Monoclinic La4Pd2Sn5 from first principles

The starting structure is a guess, made by putting other elements into another crystal's structure, and relaxing or resizing it with learned potentials.

Method
r2SCAN: meta-GGA DFT (our DFT code), gave the structure
HSE06: hybrid DFT (our DFT code), at the r2SCAN geometry
PBEsol: plane-wave DFT (our DFT code), relaxed for itself
PET-OMAD-S: machine-learned potential, relaxed for itself

Computing times, on virtual CPUs of a shared AMD EPYC server
Method | k-points | One run
r2SCAN (our DFT code) | 8×8×8 | 1.8 min on 4 CPUs
PBEsol (our DFT code) | 8×8×8 | 1.9 min on 2 CPUs
r2SCAN+SOC (our DFT code) | 8×8×8 | 2.2 min on 12 CPUs
HSE06 (our DFT code) | 8×8×8 | 2.6 min on 16 CPUs
PET-OMAD-S | n/a | under 1 s on 1 CPU
One run is the wall time to compute the 11-atom cell from scratch, at fixed geometry with those k-points, plus any analysis of its bands, orbitals and charges, which differs between methods.

HSE06 tends to make a metal's bands too wide and its moments too large, so a GGA is often nearer to measurement. The density of states is a broadened average over interpolated bands, and can be 20% or more from the value at the Fermi level itself.

Structure
{"space_group": "C2/m (No. 12)", "abc_angstrom": [14.748, 4.695, 11.298], "angles": [90, 129.26, 90], "sites": [["Pd", "4i", 0.2334, 0, 0.1394], ["Sn", "2a", 0, 0, 0], ["Sn", "4i", 0.3563, 0, 0.0271], ["Sn", "4i", 0.3783, 0, 0.4516], ["La", "4i", 0.0645, 0, 0.7249], ["La", "4i", 0.6678, 0, 0.2851]]}

Stability
At 0 K, PBEsol finds no imaginary vibration at the zone centre.

Properties
Formation energy (eV/atom): r2SCAN gives −0.928, PBEsol gives −0.891, PET-OMAD-S gives −0.928
Volume per atom (Å³): r2SCAN gives 27.53, PBEsol gives 26.48, PET-OMAD-S gives 26.38
Bulk modulus (GPa): PBEsol gives 72, PET-OMAD-S gives 66
Density of states within 0.4 eV of E_F (states/eV per atom): r2SCAN gives 0.47, HSE06 gives 0.38, PBEsol gives 0.53
Shear modulus (GPa): PBEsol gives 35, PET-OMAD-S gives 31
Debye temperature from elasticity (K): PBEsol gives 237, PET-OMAD-S gives 221

It has no band gap in r2SCAN, and the states at the Fermi level are mainly La d and Sn p. It has none in HSE06 either. r2SCAN in the program GPAW has no result, as it didn't converge within the allowed steps.